Cs2SnCl2At2 (I4/mmm)

The starting structure is a guess, made by putting other elements into another crystal's structure, with its cell estimated from like compounds, by learned potentials and a fit to DFT's volumes.

HSE06: hybrid DFT (VASP), gave the structure
r2SCAN: meta-GGA DFT (VASP), relaxed for itself
PET-MAD-S 1.6: machine-learned potential, relaxed for itself

Computing times, on virtual CPUs of a shared AMD EPYC server
Method | k-points | One run
HSE06 (VASP) | 3×3×3 | 5.2 min on 4 CPUs
r2SCAN (VASP) | 5×5×5 | 3.5 min on 1 CPU
mTASK (VASP) | 5×5×5 | 2.6 min on 1 CPU
SCAN (VASP) | 5×5×5 | 4.7 min on 1 CPU
HSE12 (VASP) | 3×3×3 | 2.6 min on 6 CPUs
PET-MAD-S 1.6 | n/a | under 1 s on 1 CPU
One run is the wall time to compute the 7-atom cell from scratch, at fixed geometry with those k-points, plus any analysis of its bands, orbitals and charges, which differs between methods. Semilocal runs correct the energies, forces and stresses of HSE06 (VASP) and HSE12 (VASP) for a coarse k-mesh, and a single run's time leaves them out.

Spin-orbit coupling splits the 6p bands of At by 2 eV or more, so the gaps, masses and densities of states of a method without it are rough. The HSE06 k-mesh is coarse, which can put its gap about 0.05 eV off.

The crystal is tetragonal (I4/mmm). Its primitive cell in JSON:
{"lattice_angstrom": [[0.0, -5.6708, 0.0], [-5.6708, 0.0, 0.0], [2.8354, -2.8354, -9.8194]], "species": ["Cl", "Cl", "Sn", "Cs", "Cs", "At", "At"], "fractional": [[0.5, 0.0, 0.0], [0.0, 0.5, 0.0], [0.0, 0.0, 0.0], [0.3727, 0.6273, 0.2547], [0.6273, 0.3727, 0.7453], [0.1655, 0.8345, 0.669], [0.8345, 0.1655, 0.331]]}

Method | Band gap (eV) | Formation energy (eV/atom) | Volume per atom (Å³) | Bulk modulus (GPa)
HSE06 | 2.13 | −1.535 | 45.11 | n/a
r2SCAN | 1.75 | −1.593 | 44.16 | n/a
PET-MAD-S 1.6 | n/a | −1.547 | 44.02 | 14

In HSE06 the gap is direct.

At 0 K, PBEsol in the program VASP finds no imaginary vibration at the zone centre, though PET-MAD-S 1.6 finds it unstable, with imaginary vibration at the zone centre (down to 42i cm⁻¹).